Relaxed surfaces of Mn3Li4Ga2Te9 (C2)

Miller indices refer to the conventional cell with roughly a = 14.0 Å, b = 6.2 Å, c = 13.3 Å, beta = 108.4°. A slab's termination, or an adsorbate's site, needn't be the most stable one. Unless it was free, the lattice is the bulk crystal's, which may come from another functional.

A (001) slab (4 Ga, 8 Li, 6 Mn and 18 Te atoms, net moment 26.2 μB), relaxed in r2SCAN:
36
Lattice="6.2843 0 0 0 13.9153 0 0 0 26.7801" pbc="T T F"
Te 4.476 1.135 7.513
Li 5.55 12.502 7.928
Li 3.704 3.766 8.401
Te 4.953 6.244 8.413
Te 1.823 13.499 8.557
Mn 6.249 1.303 9.414
Mn 3.519 8.115 9.625
Te 4.601 10.592 9.655
Te 1.396 3.479 9.889
Ga 6.226 5.559 10.589
Ga 3.091 12.504 10.66
Te 1.487 7.632 11.301
Te 4.65 0.642 11.456
Li 6.136 9.809 11.853
Li 3.058 2.877 11.996
Te 1.583 11.772 12.621
Te 4.756 4.898 12.663
Mn 0.16 0 13.39
Mn 3.155 6.958 13.39
Te 4.756 9.017 14.117
Te 1.583 2.143 14.159
Li 3.058 11.038 14.785
Li 6.136 4.106 14.927
Te 4.65 13.273 15.325
Te 1.487 6.283 15.479
Ga 3.091 1.411 16.12
Ga 6.226 8.356 16.191
Te 1.396 10.436 16.891
Te 4.601 3.324 17.125
Mn 3.519 5.8 17.155
Mn 6.249 12.612 17.366
Te 1.823 0.416 18.223
Te 4.953 7.671 18.367
Li 3.704 10.149 18.379
Li 5.55 1.413 18.852
Te 4.476 12.781 19.267

A (001) slab (2 Ga, 4 Li, 3 Mn and 9 Te atoms, net moment 15 μB), relaxed in r2SCAN with the first 6 atoms held:
18
Lattice="6.2843 0 0 -3.1421 6.9576 0 0 0 26.0129" pbc="T T F"
Li 3.102 2.822 11.196
Te -1.54 4.889 11.905
Mn 0.054 0 12.623
Te 1.602 2.069 13.341
Li -0.04 4.136 14.05
Te 1.543 6.306 14.706
Te -1.1 6.35 7.588
Li 3.557 4.31 7.857
Mn 0.458 0.988 8.976
Te 1.413 3.468 9.096
Ga -0.038 5.532 9.868
Te 4.636 0.636 10.551
Ga 3.146 1.369 15.308
Te 4.448 3.446 16.251
Mn 2.902 5.616 16.916
Te 1.867 0.421 17.523
Li 0.267 3.314 17.96
Te 0.807 5.956 18.771

A (20-1) slab (8 Ga, 16 Li, 12 Mn and 36 Te atoms, net moment 56 μB), relaxed in r2SCAN with the first 26 atoms held:
72
Lattice="6.2843 0 0 0 25.6536 0 0 0 27.8409" pbc="T T F"
Te 1.543 0.324 11.632
Te 4.685 13.151 11.632
Li 0.071 5.307 11.978
Li 3.213 18.134 11.978
Te 1.602 10.103 12.386
Te 4.744 22.93 12.386
Mn 3.135 2.163 12.833
Mn 6.277 14.989 12.833
Te 4.576 7.118 13.064
Te 1.434 19.945 13.064
Li 3.102 12.024 13.6
Li 6.244 24.851 13.6
Te 1.633 4.073 13.92
Te 4.775 16.9 13.92
Li 6.244 8.949 14.241
Li 3.102 21.776 14.241
Te 4.576 1.028 14.777
Te 1.434 13.855 14.777
Mn 3.135 5.984 15.008
Mn 6.277 18.81 15.008
Te 4.744 10.87 15.455
Te 1.602 23.697 15.455
Li 0.071 2.839 15.863
Li 3.213 15.666 15.863
Te 1.543 7.822 16.209
Te 4.685 20.649 16.209
Te 5.442 4.745 7.196
Te 3.903 14.481 7.534
Te 1.074 2.833 7.822
Li 4.094 11.752 8.026
Te 4.684 25.373 8.516
Mn 5.901 6.843 8.816
Te 1.44 12.235 8.759
Li 3.276 4.169 8.944
Te 4.652 9.237 9.262
Li 6.055 14.445 9.308
Te 1.519 22.154 9.268
Ga 6.097 1.535 9.767
Ga 2.9 14.182 9.898
Te 4.762 19.266 9.956
Te 1.873 6.293 10.063
Li 6.244 24.12 10.285
Mn 3.152 24.195 10.345
Mn 6.168 11.051 10.621
Te 1.47 16.115 10.84
Te 4.759 3.303 11.091
Mn 3.137 21.009 11.09
Ga 6.249 21.003 11.117
Ga 3.063 8.27 11.261
Ga 6.205 12.703 16.58
Te 1.617 17.67 16.75
Ga 3.107 25.624 16.724
Mn 6.279 25.618 16.751
Te 4.612 4.858 17.001
Mn 3.026 9.922 17.22
Mn 0.009 22.431 17.496
Li 3.101 22.507 17.555
Te 5.015 14.68 17.778
Te 1.62 1.707 17.885
Ga 6.042 6.791 17.943
Ga 2.955 19.438 18.074
Li 2.912 6.528 18.532
Te 1.51 11.736 18.579
Te 4.661 24.472 18.573
Li 0.133 16.804 18.897
Mn 2.758 14.13 19.025
Te 4.582 8.738 19.082
Te 1.542 21.253 19.325
Li 0.952 9.221 19.815
Te 4.216 18.14 20.019
Te 0.761 6.492 20.307
Te 2.299 16.228 20.645

A (100) slab (4 Ga, 8 Li, 6 Mn and 18 Te atoms, net moment 26 μB), relaxed in r2SCAN:
36
Lattice="6.2843 0 0 0 13.1495 0 0 0 25.5016" pbc="T T F"
Te 4.801 1.97 7.121
Te 4.112 6.414 7.061
Te 4.739 10.874 7.09
Li 5.947 4.429 7.535
Li 5.807 8.458 7.836
Ga 5.916 12.976 7.891
Te 1.811 4.413 9.205
Mn 3.248 2.157 9.316
Mn 3.311 10.839 9.387
Mn 3.315 6.569 9.504
Te 1.666 13.062 9.496
Te 1.63 8.697 9.572
Te 4.709 2.202 11.59
Li 0.211 4.349 11.573
Te 4.867 10.904 11.595
Te 4.899 6.591 11.655
Li 0.068 0.027 11.759
Ga 0.073 8.761 11.76
Ga 3.215 2.229 13.742
Li 3.21 10.963 13.743
Te 1.756 4.399 13.846
Te 1.725 0.086 13.907
Li 3.353 6.641 13.929
Te 1.567 8.788 13.912
Te 4.772 2.293 15.929
Mn 0.173 4.421 15.998
Te 4.808 11.078 16.006
Mn 0.169 0.151 16.115
Mn 0.106 8.833 16.186
Te 4.953 6.577 16.296
Ga 2.774 11.164 17.61
Li 2.665 2.532 17.665
Li 2.805 6.561 17.966
Te 1.597 0.116 18.412
Te 0.97 4.576 18.44
Te 1.659 9.02 18.381

A (110) slab (4 Ga, 8 Li, 6 Mn and 18 Te atoms, net moment 26 μB), relaxed in r2SCAN with the first 15 atoms held:
36
Lattice="7.6343 0 0 -3.7196 12.6125 0 0 0 25.5676" pbc="T T F"
Li 3.786 1.192 10.894
Ga 1.4 9.578 10.895
Li 2.475 5.275 10.968
Te -1.067 8.8 11.337
Te 1.226 0.404 11.44
Te -0.141 4.532 11.42
Ga -0.01 2.29 12.751
Li -2.425 10.667 12.816
Li -1.205 6.558 12.942
Te 5.112 1.531 13.297
Te 2.58 9.944 13.273
Te 3.809 5.727 13.366
Mn 3.766 3.423 14.7
Mn 2.616 7.666 14.746
Mn 1.306 11.843 14.778
Te -0.314 2.227 7.677
Te -2.121 10.972 7.955
Li 2.343 1.244 8.091
Te -1.11 6.482 8.089
Li 1.241 4.597 8.323
Mn 6.079 4.093 9.147
Mn -2.457 8.57 9.082
Te 3.554 3.402 9.248
Mn 3.738 12.589 9.154
Te 1.218 11.775 9.47
Te 2.67 7.715 9.559
Te 0.916 2.76 15.202
Te -1.25 11.211 15.188
Te 0.051 7.052 15.392
Ga -1.654 8.826 15.989
Ga 6.098 1.713 16.206
Li -0.821 4.743 16.225
Li 1.115 0.344 16.583
Te 3.813 8.235 17.1
Te 4.66 3.526 17.25
Te 2.592 11.976 17.151
